Relaxed structures: P213 PtAl(100) on Fm-3m SrS(100)

4 cells of PtAl(100) on 5 of SrS(100), with [001] along [01-3]; the film is strained by −2.2% and −2.2% in the plane and +2.3% along its normal. The learned potential PET-MAD placed the film on the substrate, for up to three pairs of terminations. DFT then relaxed up to 6 Å on each side of the interface, with the rest of the substrate held and the rest of the film rigid, and the same atoms of each slab alone.

The interface (40 Al, 40 Pt, 30 S and 30 Sr atoms), relaxed in r2SCAN+rVV10:
140
Lattice="4.2603 8.5205 0 -8.5205 4.2603 0 0 0 43.2" pbc="T T F"
Sr -2.126 2.133 7.405
S -8.517 4.264 7.359
S -4.257 4.264 7.359
S 0.004 4.264 7.359
Sr -6.387 6.393 7.405
Sr -2.126 6.393 7.405
Sr 2.134 6.393 7.405
S -4.257 8.524 7.359
S 0.004 8.524 7.359
Sr -2.126 10.653 7.405
Sr -8.516 4.264 10.347
Sr -4.255 4.264 10.347
Sr 0.005 4.264 10.347
Sr -4.255 8.524 10.347
Sr 0.005 8.524 10.347
S -2.127 2.134 10.362
S -6.387 6.395 10.362
S -2.127 6.395 10.362
S 2.133 6.395 10.362
S -2.127 10.655 10.362
S 0 0 13.369
Sr -2.13 2.13 13.369
S -4.26 4.26 13.369
S 0 4.26 13.369
Sr -6.39 6.39 13.369
Sr -2.13 6.39 13.369
Sr 2.13 6.39 13.369
S -4.26 8.521 13.369
S 0 8.521 13.369
Sr -2.13 10.651 13.369
Sr 0 0 16.381
S -2.13 2.13 16.381
Sr -4.26 4.26 16.381
Sr 0 4.26 16.381
S -6.39 6.39 16.381
S -2.13 6.39 16.381
S 2.13 6.39 16.381
Sr -4.26 8.521 16.381
Sr 0 8.521 16.381
S -2.13 10.651 16.381
S -4.237 4.258 19.33
Sr -2.15 10.639 19.341
Sr -2.107 2.137 19.376
S 0.003 4.258 19.448
Sr -6.424 6.344 19.398
Sr -2.114 6.412 19.395
Sr 2.1 6.378 19.405
S -4.312 8.491 19.36
S 0.025 8.534 19.405
S 4.217 8.502 19.394
S -2.169 10.637 22.202
Sr -4.219 4.242 22.259
Sr -4.353 8.423 22.308
S -2.022 2.204 22.421
S -6.38 6.181 22.435
S -2.172 6.491 22.38
Sr -0.07 8.701 22.429
Sr -4.263 12.622 22.442
Sr -0.011 4.301 22.545
S 2.029 6.353 22.502
Al -2.158 2.819 24.827
Al -6.263 5.242 24.887
Pt -2.231 7.37 24.872
Pt 2.1 5.355 24.952
Pt -4.615 3.22 25.119
Al 0.218 7.089 25.229
Pt -0.254 1.135 25.252
Al -3.934 9.342 25.259
Al -3.381 5.258 25.814
Pt -0.872 4.915 25.886
Al -1.281 9.492 25.872
Al 0.976 3.223 25.954
Pt -5.041 7.182 25.993
Al 3.024 7.461 25.965
Pt 1.227 9.284 26.008
Pt -2.981 11.502 26.041
Al -1.571 6.969 27.42
Pt -1.179 2.573 27.525
Al -3.721 2.767 27.497
Pt -5.405 4.712 27.535
Al -5.786 9.149 27.492
Al -7.942 4.927 27.571
Pt 1.01 6.755 27.571
Pt -3.223 8.896 27.614
Pt -2.635 4.891 28.434
Pt -0.494 9.124 28.444
Al -0.098 4.665 28.452
Al -4.329 6.796 28.471
Pt -6.877 7.05 28.478
Al 2.055 8.947 28.462
Al -2.179 11.078 28.457
Pt -4.748 11.294 28.476
Pt -0.19 1.037 30.023
Al -1.901 2.927 29.992
Pt -4.446 3.161 30.017
Al -6.152 5.052 30
Pt 1.943 5.286 30.007
Al 0.232 7.183 30.012
Pt -2.308 7.407 30.01
Al -4.027 9.313 30.021
Pt -0.837 5.05 30.949
Pt -5.097 7.18 30.949
Pt 1.293 9.31 30.949
Pt -2.967 11.44 30.949
Al 0.889 3.159 30.951
Al -3.371 5.289 30.951
Al 3.019 7.419 30.951
Al -1.241 9.549 30.951
Pt -1.115 2.525 32.482
Al -3.67 2.755 32.486
Pt -5.376 4.655 32.482
Al -7.93 4.885 32.486
Pt 1.015 6.785 32.482
Al -1.54 7.015 32.486
Pt -3.246 8.915 32.482
Al -5.8 9.145 32.486
Al -0.031 4.659 33.447
Pt -2.583 4.879 33.368
Al -4.291 6.789 33.447
Pt -6.843 7.009 33.368
Al 2.099 8.919 33.447
Pt -0.453 9.139 33.368
Al -2.161 11.05 33.447
Pt -4.713 11.269 33.368
Pt -0.139 1.019 34.965
Pt -4.4 3.149 34.965
Pt 1.991 5.279 34.965
Pt -2.269 7.409 34.965
Al -1.856 2.905 35.055
Al -6.116 5.035 35.055
Al 0.275 7.165 35.055
Al -3.986 9.296 35.055
Pt -0.836 5.014 35.822
Pt -5.097 7.145 35.822
Pt 1.294 9.275 35.822
Pt -2.967 11.405 35.822
Al 0.875 3.159 35.867
Al -3.385 5.29 35.867
Al 3.005 7.42 35.867
Al -1.255 9.55 35.867

The strained slab of P213 PtAl(100) alone (40 Al and 40 Pt atoms), relaxed in r2SCAN+rVV10:
80
Lattice="4.2603 8.5205 0 -8.5205 4.2603 0 0 0 24" pbc="T T F"
Al -1.994 2.915 6.622
Al -6.254 5.045 6.622
Al 0.136 7.176 6.622
Al -4.124 9.306 6.622
Pt -0.226 1.041 6.653
Pt -4.487 3.171 6.653
Pt 1.904 5.302 6.653
Pt -2.357 7.432 6.653
Al 0.854 3.138 7.392
Al -3.407 5.268 7.392
Al 2.984 7.398 7.392
Al -1.276 9.528 7.392
Pt -0.879 5.011 7.526
Pt -5.139 7.141 7.526
Pt 1.251 9.271 7.526
Pt -3.009 11.402 7.526
Al -3.735 2.745 9.032
Al -7.995 4.875 9.032
Al -1.605 7.005 9.032
Al -5.865 9.135 9.032
Pt -1.174 2.539 9.086
Pt -5.434 4.669 9.086
Pt 0.956 6.799 9.086
Pt -3.304 8.929 9.086
Al -0.108 4.669 9.986
Pt -2.667 4.882 9.974
Al -4.368 6.799 9.985
Pt -6.927 7.012 9.974
Al 2.022 8.929 9.985
Pt -0.537 9.142 9.974
Al -2.238 11.059 9.985
Pt -4.797 11.272 9.974
Pt -0.223 1.018 11.533
Al -1.934 2.917 11.532
Pt -4.483 3.148 11.533
Al -6.194 5.047 11.532
Pt 1.907 5.278 11.533
Al 0.197 7.177 11.532
Pt -2.353 7.408 11.533
Al -4.064 9.307 11.531
Al 0.852 3.151 12.472
Pt -0.874 5.042 12.471
Al -3.409 5.281 12.472
Pt -5.135 7.172 12.471
Al 2.982 7.411 12.472
Pt 1.256 9.302 12.471
Al -1.279 9.541 12.472
Pt -3.005 11.432 12.471
Pt -1.153 2.518 14.004
Al -3.707 2.747 14.007
Pt -5.413 4.648 14.004
Al -7.967 4.878 14.007
Pt 0.977 6.778 14.004
Al -1.577 7.008 14.007
Pt -3.283 8.908 14.004
Al -5.837 9.138 14.007
Pt -2.621 4.871 14.89
Pt -6.881 7.002 14.89
Pt -0.49 9.132 14.89
Pt -4.751 11.262 14.89
Al -0.069 4.652 14.969
Al -4.329 6.782 14.969
Al 2.061 8.912 14.969
Al -2.199 11.042 14.969
Pt -0.177 1.012 16.487
Pt -4.437 3.142 16.487
Pt 1.953 5.272 16.487
Pt -2.307 7.402 16.487
Al -1.893 2.898 16.577
Al -6.153 5.028 16.577
Al 0.237 7.158 16.577
Al -4.023 9.288 16.577
Pt -0.874 5.007 17.344
Pt -5.134 7.137 17.344
Pt 1.256 9.267 17.344
Pt -3.004 11.397 17.344
Al 0.837 3.152 17.389
Al -3.423 5.282 17.389
Al 2.967 7.412 17.389
Al -1.293 9.542 17.389
